Relaxed structures from a DFT study of interstitial H near the interface of monoclinic HfO2(001) on amorphous SiO2

They can include metastable forms and reference structures, such as a clean host or a free molecule. Learned potentials proposed many of the starting structures, and made any amorphous part.

A periodic cell (HHf50O178Si39, net moment 1 μB), relaxed in HSE06:
268
Lattice="11.4649 0 0 0.1224 11.5557 0 0 0 26.6217" pbc="T T T"
O 10.495 1.83 0.109
O 0.524 4.08 0.054
O 2.873 8.643 0.093
O 7.935 8.834 0.107
O 3.45 11.323 0.093
O 1.174 6.736 0.21
O 6.153 4.151 0.31
O 2.777 2.297 0.513
O 9.631 5.297 0.524
O 0.585 9.308 0.513
O 7.452 0.256 0.627
Hf 5.684 11.405 0.682
O 5.446 7.015 0.771
Hf 3.536 6.782 0.953
Hf 9.994 9.016 0.974
Hf 0.781 2.232 1.224
Hf 7.753 4.488 1.25
Hf 9.12 0.791 1.411
Hf 4.721 3.193 1.391
Hf 0.123 5.587 1.584
Hf 2.404 10.099 1.555
Hf 6.815 7.993 1.68
O 1.192 0.315 1.781
O 8.308 2.687 1.816
O 3.608 4.9 1.758
O 5.848 9.732 1.89
O 10.623 7.354 2.005
O 5.466 1.449 2.363
O 10.123 10.692 2.401
O 0.902 3.777 2.542
O 7.739 6.167 2.463
O 3.282 8.358 2.571
O 10.819 1.746 2.74
O 8.612 8.671 2.72
O 6.297 4.017 2.825
O 1.673 6.272 2.819
O 3.853 10.963 2.783
O 3.538 2.852 3.226
O 10.322 5.118 3.228
O 8.145 0.562 3.29
O 1.244 9.738 3.271
O 5.892 7.587 3.502
Hf 0.211 0 3.654
Hf 7.139 2.29 3.69
Hf 2.614 4.616 3.692
Hf 9.489 6.971 3.708
Hf 4.838 9.354 3.754
Hf 3.967 1.051 4.031
Hf 1.766 7.932 4.131
Hf 8.66 10.302 4.102
Hf 10.851 3.355 4.156
Hf 6.308 5.686 4.174
O 1.929 0.792 4.411
O 8.851 3.041 4.509
O 4.312 5.391 4.474
O 6.653 10.048 4.457
O 11.221 7.561 4.565
O 5.854 1.319 5.033
O 1.299 3.64 5.1
O 8.214 5.93 5.115
O 10.544 10.555 5.051
O 3.64 8.251 5.16
O 11.148 1.47 5.339
O 4.366 10.725 5.349
O 6.602 3.778 5.382
O 2.06 6.078 5.412
O 8.947 8.385 5.37
O 3.585 2.054 5.896
O 1.359 8.972 5.919
O 8.286 11.297 5.935
O 10.493 4.384 5.958
O 5.952 6.553 6.053
Hf 1.589 1.744 6.282
Hf 8.477 4.058 6.345
Hf 10.847 8.625 6.338
Hf 6.287 10.969 6.312
Hf 3.922 6.363 6.372
Hf 9.909 0.424 6.714
Hf 5.299 2.771 6.708
Hf 3.104 9.661 6.741
Hf 0.768 5.069 6.787
Hf 7.693 7.336 6.78
O 6.623 9.049 7.035
O 2.126 11.449 7.038
O 8.961 2.236 7.132
O 4.349 4.542 7.144
O 11.307 6.86 7.234
O 6.181 1.109 7.65
O 1.641 3.359 7.713
O 10.873 10.277 7.654
O 8.575 5.654 7.774
O 3.988 7.958 7.768
O 4.765 10.528 7.932
O 0.099 1.293 7.95
O 7.019 3.643 7.992
O 2.436 5.921 8.039
O 9.343 8.196 8.026
H 7.319 10.792 8.148
O 8.848 0.096 8.546
O 4.258 2.441 8.537
O 2.005 9.307 8.508
O 11.152 4.712 8.62
O 6.663 7.033 8.679
Hf 7.902 1.897 8.901
Hf 5.659 8.802 8.925
Hf 1.09 11.118 8.873
Hf 3.314 4.214 8.974
Hf 10.227 6.512 9.062
Hf 4.698 0.608 9.277
Hf 0.156 2.898 9.374
Hf 7.096 5.214 9.438
Hf 2.485 7.557 9.449
Hf 9.403 9.811 9.376
O 2.703 0.265 9.663
O 7.405 9.5 9.736
O 9.631 2.454 9.864
O 5.09 4.897 9.861
O 0.523 7.106 9.922
O 6.589 0.846 10.244
O 11.27 10.132 10.211
O 2.015 3.184 10.308
O 8.959 5.389 10.406
O 4.425 7.742 10.382
O 0.46 0.995 10.549
O 7.332 3.296 10.53
O 5.149 10.23 10.505
O 2.828 5.606 10.637
O 9.696 7.928 10.723
O 4.317 1.622 11.064
O 2.113 8.828 11.109
O 8.973 10.94 11.141
O 11.249 3.873 11.255
Hf 2.318 1.211 11.524
O 6.711 6.121 11.52
Hf 9.215 3.63 11.586
Hf 4.707 5.924 11.625
Hf 7.063 10.453 11.602
Hf 0.121 8.248 11.713
Hf 6.126 2.197 11.791
Hf 10.757 11.531 11.838
Hf 3.858 9.465 11.889
Hf 1.552 4.593 12.033
O 3.021 11.137 12.333
Hf 8.409 7.028 12.387
O 7.522 8.757 12.379
O 5.008 3.857 12.488
O 1.461 6.87 12.579
O 11.017 9.832 12.713
O 9.633 1.647 12.795
O 2.541 2.89 12.845
O 7.203 0.669 12.872
O 7.611 3.067 13.036
O 4.006 7.705 12.991
O 9.343 4.938 13.092
O 5.454 10.507 13.082
O 0.692 0.65 13.155
O 10.481 7.062 13.168
O 3.287 5.388 13.271
Si 3.995 3.107 13.54
O 4.779 1.6 13.594
Si 8.245 1.702 13.641
Si 2.719 6.881 13.589
O 0.468 4.774 13.653
Si 10.583 5.576 13.937
Si 5.03 0.053 14.23
O 1.603 9.822 14.27
O 8.072 6.924 14.365
Si 0.824 11.278 14.469
O 3.891 3.511 15.055
O 2.31 7.407 15.065
O 10.784 11.014 15.062
O 3.918 11.061 15.071
O 8.194 1.679 15.263
O 6.134 0.25 15.38
O 10.407 5.375 15.536
Si 1.619 8.798 15.537
O 8.97 9.096 15.561
O 1.507 0.403 15.72
Si 8.228 7.653 15.775
O 11.539 8.643 15.961
Si 10.356 9.764 16.013
Si 6.886 1.386 16.229
Si 2.898 11.126 16.303
O 5.996 2.739 16.433
O 6.772 7.854 16.421
Si 4.603 3.582 16.488
O 2.46 9.597 16.679
O 4.769 5.157 16.776
O 9.028 6.876 16.982
Si 10.255 5.835 17.074
O 3.531 2.967 17.514
O 10.234 10.314 17.509
O 3.408 0.324 17.568
O 0.152 6.552 17.569
O 7.203 0.776 17.69
O 4.575 7.707 17.655
Si 6.084 8.314 17.788
Si 4.198 6.149 17.928
O 6.32 9.899 17.877
O 2.62 5.996 18.125
O 10.018 4.669 18.217
Si 3.075 1.693 18.374
O 1.502 1.713 18.699
Si 7.033 11.085 18.713
Si 1.199 6.364 18.774
Si 10.064 10.587 19.075
O 6.651 7.692 19.187
O 4.973 5.66 19.256
O 10.743 0.377 19.442
O 8.468 10.697 19.372
O 1.323 7.715 19.629
O 3.975 1.73 19.696
Si 10.71 4.375 19.687
O 0.653 5.177 19.724
Si 0.387 1.467 19.851
O 10.748 9.389 19.928
O 5.951 11.394 19.868
O 11.02 2.832 19.998
Si 6.137 6.431 20.055
O 7.374 5.449 20.321
Si 0.727 8.916 20.499
O 1.821 10.12 20.456
Si 4.82 0.788 20.687
O 9.788 4.861 20.926
O 1.186 0.996 21.2
O 5.832 1.717 21.518
O 5.458 6.824 21.482
Si 8.322 5.012 21.552
Si 2.199 11.233 21.585
O 3.803 11.543 21.552
O 5.222 4.198 21.989
O 7.745 3.595 22.149
O 0.552 8.476 22.051
Si 6.245 3.003 22.377
Si 5.029 5.702 22.566
O 8.29 6.192 22.684
O 1.717 10.603 23.02
O 3.538 5.826 23.108
Si 0.748 9.329 23.408
O 6.055 2.476 23.905
O 5.998 5.84 23.851
O 10.777 9.811 23.948
Si 7.391 6.609 23.984
O 10.132 0.694 24.335
O 7.114 8.17 24.25
O 11.235 2.977 24.421
O 1.704 4.672 24.364
O 8.281 10.406 24.495
O 3.528 1.43 24.59
Si 3.212 5.172 24.562
O 1.334 8.408 24.597
O 10.706 5.492 24.76
Si 9.807 10.759 24.801
Si 4.803 2.43 24.902
O 4.135 3.887 24.931
Si 0.328 4.351 25.067
Si 11.093 1.605 25.212
O 8.145 6.028 25.298
Si 7.273 9.411 25.294
O 1.129 1.071 25.677
O 3.442 6.214 25.714
O 5.946 10.198 25.717
Si 9.682 6.209 25.775
Si 2.764 1.093 25.982
O 10.14 7.714 26.01
Si 1.375 8.216 26.195
O 5.205 1.827 26.371
O 9.97 10.757 26.418

A periodic cell (HHf50O178Si39, charge -1), relaxed in HSE06:
268
Lattice="11.4649 0 0 0.1224 11.5557 0 0 0 26.6217" pbc="T T T"
O 10.491 1.822 0.109
O 0.516 4.074 0.054
O 2.86 8.638 0.088
O 7.928 8.826 0.108
O 3.444 11.317 0.085
O 1.159 6.728 0.202
O 6.155 4.15 0.304
O 2.768 2.292 0.507
O 9.625 5.293 0.516
O 0.573 9.303 0.512
O 7.446 0.247 0.633
Hf 5.674 11.405 0.706
O 5.428 7.02 0.775
Hf 3.519 6.781 0.968
Hf 9.984 9.016 0.984
Hf 0.775 2.223 1.23
Hf 7.751 4.479 1.253
Hf 9.112 0.786 1.422
Hf 4.724 3.192 1.398
Hf 0.115 5.579 1.588
Hf 2.398 10.094 1.557
O 3.605 4.892 1.748
Hf 6.808 7.984 1.688
O 1.183 0.309 1.772
O 8.305 2.68 1.814
O 5.859 9.731 1.899
O 10.613 7.347 1.996
O 5.465 1.44 2.356
O 10.115 10.686 2.394
O 0.897 3.769 2.541
O 7.73 6.16 2.456
O 3.276 8.355 2.563
O 10.811 1.739 2.738
O 8.603 8.667 2.724
O 6.289 4.007 2.818
O 1.674 6.263 2.803
O 3.858 10.961 2.763
O 3.544 2.851 3.225
O 10.312 5.109 3.218
O 8.144 0.561 3.303
O 1.235 9.735 3.262
O 5.893 7.587 3.507
Hf 7.131 2.287 3.704
Hf 2.612 4.609 3.696
Hf 9.48 6.968 3.712
Hf 0.32 11.551 3.66
Hf 4.844 9.362 3.766
Hf 3.963 1.039 4.04
Hf 1.752 7.925 4.126
Hf 8.628 10.297 4.129
Hf 10.847 3.35 4.163
Hf 6.301 5.678 4.176
O 1.92 0.796 4.391
O 8.848 3.038 4.505
O 4.308 5.39 4.462
O 6.639 10.058 4.48
O 11.208 7.541 4.556
O 5.843 1.329 5.029
O 10.525 10.56 5.047
O 1.298 3.64 5.095
O 8.214 5.926 5.108
O 3.63 8.247 5.145
O 11.139 1.469 5.334
O 4.361 10.733 5.329
O 6.605 3.782 5.371
O 2.059 6.078 5.403
O 8.942 8.381 5.368
O 3.571 2.044 5.895
O 1.322 8.958 5.885
O 10.496 4.384 5.953
O 5.951 6.531 6.046
O 8.268 11.27 5.976
Hf 1.575 1.738 6.282
Hf 8.478 4.058 6.348
Hf 10.834 8.623 6.343
Hf 3.92 6.377 6.379
Hf 6.269 10.964 6.404
Hf 9.9 0.414 6.729
Hf 5.287 2.779 6.698
Hf 3.073 9.651 6.717
Hf 0.774 5.071 6.79
Hf 7.689 7.321 6.781
O 6.602 9.024 6.973
O 2.045 11.428 6.989
O 8.973 2.24 7.127
O 4.347 4.548 7.134
O 11.309 6.86 7.23
O 6.203 1.165 7.619
O 10.867 10.276 7.643
O 1.646 3.355 7.707
O 8.594 5.658 7.763
O 3.988 7.96 7.76
O 4.539 10.548 7.867
O 0.093 1.3 7.956
O 7.034 3.667 7.982
O 2.443 5.916 8.031
O 9.346 8.202 8.036
O 8.839 0.095 8.549
O 4.287 2.437 8.536
O 1.964 9.287 8.478
H 6.571 10.724 8.471
O 11.163 4.716 8.616
O 6.673 7.058 8.648
Hf 7.918 1.903 8.898
Hf 5.757 8.941 8.875
Hf 1.106 11.114 8.864
Hf 3.345 4.204 8.967
Hf 10.252 6.526 9.072
Hf 4.796 0.543 9.24
Hf 0.172 2.902 9.37
Hf 7.116 5.247 9.416
Hf 2.526 7.571 9.427
Hf 9.382 9.837 9.383
O 2.733 0.262 9.633
O 5.113 4.929 9.847
O 9.65 2.457 9.869
O 0.552 7.109 9.915
O 7.489 9.307 9.92
O 11.263 10.142 10.198
O 6.652 0.872 10.256
O 2.035 3.196 10.297
O 8.977 5.389 10.386
O 4.445 7.79 10.383
O 0.493 1.003 10.545
O 7.347 3.327 10.521
O 5.198 10.273 10.508
O 2.854 5.617 10.627
O 9.74 7.897 10.766
O 4.361 1.61 11.03
O 2.126 8.853 11.085
O 11.271 3.889 11.249
O 8.993 10.966 11.155
Hf 2.377 1.214 11.474
O 6.738 6.182 11.522
Hf 9.229 3.65 11.569
Hf 4.734 5.97 11.595
Hf 7.114 10.422 11.648
Hf 0.146 8.257 11.705
Hf 6.153 2.204 11.772
Hf 10.789 11.548 11.83
Hf 3.874 9.474 11.856
Hf 1.578 4.603 12.014
O 3.034 11.145 12.323
Hf 8.443 7.056 12.416
O 5.035 3.872 12.466
O 1.488 6.885 12.568
O 7.641 8.813 12.563
O 11.06 9.85 12.706
O 9.657 1.652 12.8
O 2.57 2.902 12.818
O 7.217 0.676 12.888
O 7.64 3.08 13.026
O 4.019 7.742 12.994
O 9.385 4.956 13.078
O 5.463 10.504 13.088
O 0.698 0.656 13.171
O 10.515 7.087 13.219
O 3.323 5.409 13.257
Si 4.021 3.127 13.512
O 4.804 1.617 13.576
Si 8.265 1.712 13.633
Si 2.744 6.895 13.578
O 0.509 4.791 13.652
Si 10.618 5.583 13.939
Si 5.04 0.071 14.213
O 1.618 9.818 14.277
O 8.093 6.865 14.401
Si 0.818 11.267 14.465
O 3.908 3.516 15.035
O 2.331 7.402 15.064
O 10.779 10.986 15.061
O 3.91 11.122 15.057
O 8.201 1.694 15.261
O 6.135 0.256 15.379
O 10.433 5.347 15.541
Si 1.649 8.796 15.54
O 8.997 9.048 15.598
O 1.48 0.381 15.744
Si 8.246 7.61 15.796
O 0.114 8.643 15.998
Si 10.375 9.744 16.024
Si 6.894 1.392 16.218
Si 2.901 11.135 16.294
O 6.002 2.743 16.438
O 6.79 7.831 16.444
Si 4.607 3.583 16.471
O 2.511 9.592 16.669
O 4.768 5.159 16.77
O 9.032 6.826 17.01
Si 10.27 5.799 17.077
O 3.531 2.97 17.5
O 10.246 10.316 17.515
O 3.403 0.327 17.571
O 0.16 6.527 17.577
O 7.213 0.779 17.681
O 4.584 7.705 17.664
Si 6.094 8.31 17.796
Si 4.206 6.146 17.926
O 6.334 9.896 17.876
O 2.63 5.992 18.142
O 10.043 4.633 18.226
Si 3.079 1.699 18.367
O 1.508 1.729 18.708
Si 7.042 11.09 18.702
Si 1.205 6.356 18.783
Si 10.072 10.593 19.076
O 4.987 5.652 19.25
O 6.651 7.699 19.206
O 10.753 0.382 19.448
O 8.476 10.708 19.372
O 1.321 7.715 19.627
O 3.981 1.738 19.69
Si 10.722 4.368 19.704
O 0.661 5.177 19.744
Si 0.399 1.468 19.861
O 10.752 9.397 19.936
O 5.958 11.401 19.856
O 11.035 2.829 20.036
Si 6.137 6.429 20.06
O 7.376 5.449 20.324
Si 0.73 8.916 20.5
O 1.83 10.115 20.455
Si 4.827 0.793 20.677
O 9.788 4.861 20.932
O 1.201 0.989 21.206
O 5.84 1.72 21.511
O 5.447 6.818 21.481
O 3.815 11.54 21.543
Si 8.322 5.016 21.558
Si 2.212 11.225 21.586
O 5.217 4.194 21.989
O 0.557 8.473 22.05
O 7.742 3.599 22.156
Si 6.242 3.003 22.381
Si 5.022 5.697 22.57
O 8.285 6.202 22.681
O 1.73 10.593 23.018
O 3.532 5.824 23.111
Si 0.747 9.328 23.409
O 5.998 5.835 23.848
O 6.049 2.47 23.904
O 10.775 9.82 23.931
Si 7.386 6.614 23.986
O 10.12 0.694 24.334
O 7.097 8.172 24.252
O 11.226 2.973 24.422
O 1.698 4.664 24.363
O 8.276 10.396 24.491
O 3.523 1.429 24.588
Si 3.204 5.17 24.569
O 1.323 8.403 24.597
O 10.702 5.49 24.756
Si 9.801 10.755 24.799
Si 4.798 2.427 24.907
O 4.134 3.886 24.921
Si 0.321 4.347 25.07
Si 11.085 1.6 25.214
O 8.144 6.029 25.291
Si 7.264 9.412 25.303
O 1.123 1.06 25.662
O 3.432 6.212 25.717
O 5.939 10.201 25.723
Si 9.68 6.212 25.774
Si 2.756 1.087 25.98
O 10.135 7.718 26.001
Si 1.362 8.211 26.197
O 5.201 1.828 26.372
O 9.965 10.748 26.411

A periodic cell (HHf50O178Si39, charge -1), relaxed in HSE06:
268
Lattice="11.4649 0 0 0.1224 11.5557 0 0 0 26.6217" pbc="T T T"
O 10.51 1.818 0.137
O 0.535 4.065 0.072
O 2.895 8.617 0.11
O 7.953 8.803 0.121
O 3.471 11.31 0.097
O 1.176 6.721 0.208
O 6.232 4.121 0.346
O 2.811 2.285 0.528
O 9.645 5.294 0.515
O 0.608 9.296 0.525
O 7.477 0.247 0.669
Hf 5.707 11.392 0.725
O 5.463 6.992 0.798
Hf 3.554 6.76 1.003
Hf 10.018 8.995 0.993
Hf 0.812 2.224 1.24
Hf 7.816 4.463 1.307
Hf 4.784 3.168 1.414
Hf 9.149 0.774 1.452
Hf 0.155 5.577 1.599
Hf 2.44 10.086 1.564
Hf 6.843 7.955 1.71
O 1.222 0.3 1.778
O 3.671 4.871 1.774
O 8.377 2.675 1.892
O 5.891 9.702 1.902
O 10.65 7.332 2.017
O 5.507 1.426 2.377
O 10.153 10.671 2.414
O 0.949 3.774 2.548
O 7.784 6.142 2.51
O 3.324 8.349 2.582
O 8.645 8.643 2.732
O 10.868 1.739 2.756
O 1.74 6.262 2.797
O 3.901 10.951 2.777
O 6.354 3.989 2.873
O 3.594 2.839 3.239
O 10.35 5.093 3.234
O 8.197 0.553 3.34
O 1.284 9.727 3.272
O 5.939 7.563 3.531
Hf 2.677 4.603 3.706
Hf 9.521 6.946 3.743
Hf 0.382 11.55 3.657
Hf 7.221 2.301 3.778
Hf 4.879 9.333 3.765
Hf 4.018 1.041 4.051
Hf 1.814 7.92 4.142
Hf 8.688 10.27 4.114
Hf 10.915 3.352 4.184
Hf 6.382 5.65 4.244
O 1.97 0.791 4.4
O 4.373 5.379 4.492
O 6.684 10.033 4.46
O 8.939 3.007 4.612
O 11.27 7.536 4.562
O 10.589 10.55 5.044
O 5.914 1.3 5.064
O 1.363 3.628 5.087
O 8.285 5.909 5.178
O 3.685 8.244 5.167
O 11.174 1.468 5.34
O 4.416 10.716 5.347
O 6.683 3.763 5.432
O 2.113 6.08 5.403
O 8.996 8.372 5.374
O 3.644 2.028 5.906
O 1.401 8.97 5.906
O 10.582 4.378 5.994
O 8.327 11.199 5.961
O 6.001 6.568 6.089
Hf 1.638 1.75 6.289
Hf 10.894 8.606 6.34
Hf 6.312 10.953 6.325
Hf 3.973 6.35 6.395
Hf 8.619 3.98 6.514
Hf 9.967 0.351 6.676
H 8.407 1.9 6.771
Hf 5.377 2.747 6.753
Hf 0.84 5.102 6.82
Hf 7.745 7.334 6.823
Hf 3.147 9.654 6.751
O 2.187 11.45 7.022
O 4.371 4.511 7.126
O 6.73 9.103 7.096
O 11.344 6.878 7.24
O 10.91 10.263 7.612
O 6.245 1.024 7.705
O 1.641 3.346 7.689
O 8.603 5.674 7.822
O 4.043 7.966 7.773
O 0.111 1.252 7.882
O 4.817 10.519 7.933
O 7.011 3.603 8.017
O 2.503 5.943 8.022
O 9.387 8.205 8.047
O 9.576 3.123 8.227
O 8.938 0.154 8.49
O 4.293 2.426 8.542
O 2.036 9.307 8.483
O 11.406 4.888 8.734
O 6.703 7.05 8.71
Hf 8.027 1.911 8.918
Hf 1.144 11.139 8.856
Hf 3.305 4.189 8.974
Hf 5.697 8.815 8.952
Hf 10.288 6.554 9.116
Hf 4.759 0.606 9.307
Hf 11.385 2.914 9.289
Hf 9.418 9.847 9.37
Hf 7.138 5.213 9.462
Hf 2.519 7.583 9.467
O 2.765 0.231 9.666
O 7.417 9.606 9.688
O 5.112 4.893 9.852
O 0.544 7.264 9.951
O 11.281 10.225 10.175
O 6.646 0.881 10.288
O 1.996 3.224 10.282
O 0.542 1.085 10.391
O 9.618 1.984 10.413
O 4.449 7.754 10.402
O 9.005 5.438 10.45
O 5.171 10.241 10.522
O 7.411 3.342 10.561
O 2.841 5.631 10.589
O 9.738 8.014 10.762
O 4.354 1.647 11.069
O 2.153 8.92 11.086
O 11.188 3.86 11.209
O 9.003 10.896 11.158
Hf 2.319 1.233 11.492
O 6.732 6.118 11.512
Hf 10.538 0.379 11.636
Hf 4.721 5.928 11.599
Hf 7.092 10.489 11.599
Hf 9.199 3.654 11.695
Hf 0.174 8.419 11.739
Hf 6.159 2.22 11.809
Hf 1.542 4.591 11.929
Hf 3.882 9.501 11.931
O 7.487 8.751 12.33
Hf 8.431 7.059 12.369
O 3.067 11.183 12.357
O 5.025 3.877 12.484
O 1.459 6.908 12.475
O 11.127 10.165 12.674
O 2.538 2.911 12.804
O 0.668 0.684 12.933
O 7.247 0.709 12.909
O 9.668 1.75 13.036
O 3.983 7.711 13.007
O 7.59 3.11 13.111
O 9.359 5.027 13.138
O 5.508 10.545 13.072
O 3.26 5.377 13.183
O 10.506 7.177 13.192
Si 3.982 3.136 13.512
Si 2.682 6.859 13.528
O 4.775 1.628 13.6
O 0.475 4.827 13.572
Si 8.222 1.75 13.751
Si 10.636 5.672 13.926
O 1.502 9.496 14.014
Si 0.572 10.964 14.006
Si 4.994 0.067 14.212
O 8.03 6.962 14.345
O 10.636 10.862 14.936
O 3.868 3.554 15.026
O 2.221 7.233 15.038
O 3.88 10.968 14.961
O 1.32 0.131 15.289
O 6.041 0.269 15.417
O 8.097 1.725 15.368
Si 1.516 8.65 15.414
O 10.518 5.476 15.535
O 8.864 9.046 15.74
Si 8.125 7.597 15.799
O 11.445 8.542 15.883
Si 10.304 9.71 15.998
Si 2.694 11.047 16.034
Si 6.781 1.39 16.291
O 6.65 7.787 16.416
O 5.878 2.727 16.522
Si 4.492 3.576 16.498
O 2.363 9.51 16.491
O 4.676 5.139 16.833
O 8.866 6.717 16.973
Si 10.199 5.824 17.074
O 3.097 0.318 17.309
O 3.366 2.951 17.465
O 10.338 10.314 17.49
O 4.449 7.707 17.65
O 7.108 0.756 17.742
O 11.44 6.648 17.71
Si 5.964 8.296 17.764
O 6.217 9.881 17.848
Si 4.067 6.154 17.937
O 2.482 5.99 18.074
Si 2.92 1.614 18.238
O 10.019 4.583 18.152
O 1.383 1.69 18.698
Si 6.983 11.018 18.708
Si 1.106 6.362 18.812
Si 10.049 10.53 19.045
O 6.529 7.695 19.175
O 4.797 5.709 19.309
O 8.44 10.582 19.282
O 10.653 0.336 19.507
O 3.922 1.508 19.483
Si 10.652 4.333 19.653
O 0.594 5.133 19.728
O 1.328 7.67 19.713
Si 0.301 1.436 19.871
O 10.725 9.335 19.917
O 5.966 11.297 19.936
O 10.935 2.799 20.032
Si 6.016 6.447 20.057
O 7.25 5.446 20.281
Si 0.698 8.895 20.523
O 1.778 10.111 20.465
Si 4.765 0.735 20.606
O 9.687 4.865 20.838
O 1.133 0.985 21.21
O 5.703 1.79 21.376
Si 8.232 5.01 21.486
O 5.408 6.855 21.512
O 3.758 11.553 21.537
Si 2.159 11.23 21.585
O 5.158 4.23 22.007
O 7.669 3.586 22.081
O 0.519 8.477 22.08
Si 6.165 3.002 22.312
Si 5 5.731 22.601
O 8.239 6.188 22.622
O 1.705 10.601 23.029
O 3.52 5.856 23.169
Si 0.745 9.326 23.433
O 6.016 2.405 23.821
O 5.996 5.854 23.866
Si 7.4 6.611 23.961
O 10.78 9.801 23.985
O 7.129 8.171 24.251
O 10.14 0.684 24.363
O 11.22 2.969 24.444
O 1.742 4.592 24.393
O 8.288 10.402 24.524
O 3.526 1.421 24.6
Si 3.232 5.142 24.604
O 1.356 8.406 24.61
O 10.76 5.499 24.765
Si 9.812 10.752 24.835
Si 4.82 2.398 24.891
O 4.195 3.876 24.931
Si 0.347 4.332 25.085
Si 11.099 1.597 25.24
O 8.195 6.021 25.239
Si 7.286 9.396 25.32
O 1.143 1.074 25.695
O 5.964 10.186 25.747
O 3.445 6.165 25.77
Si 9.711 6.207 25.766
Si 2.78 1.084 26
O 10.162 7.711 26.014
Si 1.396 8.202 26.209
O 5.245 1.812 26.36
O 9.983 10.745 26.447
